Relaxed surfaces of Hf6TiN8 (Fm-3m)

Miller indices refer to the conventional cell with roughly a = 8.9 Å. A slab's termination, or an adsorbate's site, needn't be the most stable one. Unless it was free, the lattice is the bulk crystal's, which may come from another functional.

A (100) slab with OH added as an adsorbate (HHf12N16OTi2), relaxed in RPBE with the first 15 atoms held:
32
Lattice="6.3779 0 0 0 6.3779 0 0 0 21.8781" pbc="T T F"
N 0 0 6.167
N 3.189 0 6.325
N 0 3.189 6.325
N 3.189 3.189 6.308
Hf 1.579 1.579 6.509
Hf 4.798 1.579 6.509
Hf 1.579 4.798 6.509
Hf 4.798 4.798 6.509
Hf 3.189 0 8.618
N 1.675 1.675 8.618
N 4.703 1.675 8.618
Hf 0 3.189 8.618
Ti 3.189 3.189 8.618
N 1.675 4.703 8.618
N 4.703 4.703 8.618
N 3.189 3.188 10.762
N 3.189 -0.001 10.943
Hf 1.628 1.593 10.884
Hf 4.749 1.593 10.885
Hf 1.628 4.783 10.881
Hf 4.75 4.783 10.881
N 0 0 10.969
N 0 3.188 10.972
Ti 6.377 0.002 12.959
N 1.448 1.468 13.053
N 4.931 1.468 13.053
Hf 0.001 3.194 13.099
N 1.45 4.904 13.053
N 4.932 4.903 13.053
Hf 3.186 6.369 13.423
O 3.187 0.009 15.387
H 3.226 0.668 16.088

A (100) slab with OH added as an adsorbate (HHf12N16OTi2), relaxed in RPBE with the first 15 atoms held:
32
Lattice="6.3779 0 0 0 6.3779 0 0 0 21.8781" pbc="T T F"
Hf 3.189 0 6.328
N 1.464 1.464 6.298
N 4.914 1.464 6.298
Hf 0 3.189 6.328
N 1.464 4.914 6.298
N 4.914 4.914 6.298
Ti 0 0 6.395
N 0 0 8.392
N 3.189 0 8.505
Hf 1.594 1.594 8.505
Hf 4.783 1.594 8.505
N 0 3.189 8.505
Hf 1.594 4.783 8.505
Hf 4.783 4.783 8.505
N 3.189 3.189 8.618
Hf 3.146 0.036 10.738
Hf 0.036 3.146 10.738
Ti 3.16 3.16 10.745
N 4.723 1.647 10.806
N 1.682 1.682 10.815
N 1.647 4.724 10.806
N 4.711 4.711 10.794
Hf 4.811 1.572 12.882
Hf 1.572 4.811 12.882
Hf 4.805 4.806 12.857
N 3.212 3.212 12.994
N 6.373 3.195 13.017
N 3.194 6.373 13.017
N 6.364 6.364 13.22
Hf 1.587 1.587 13.274
O 1.736 1.737 15.268
H 1.27 1.265 15.967
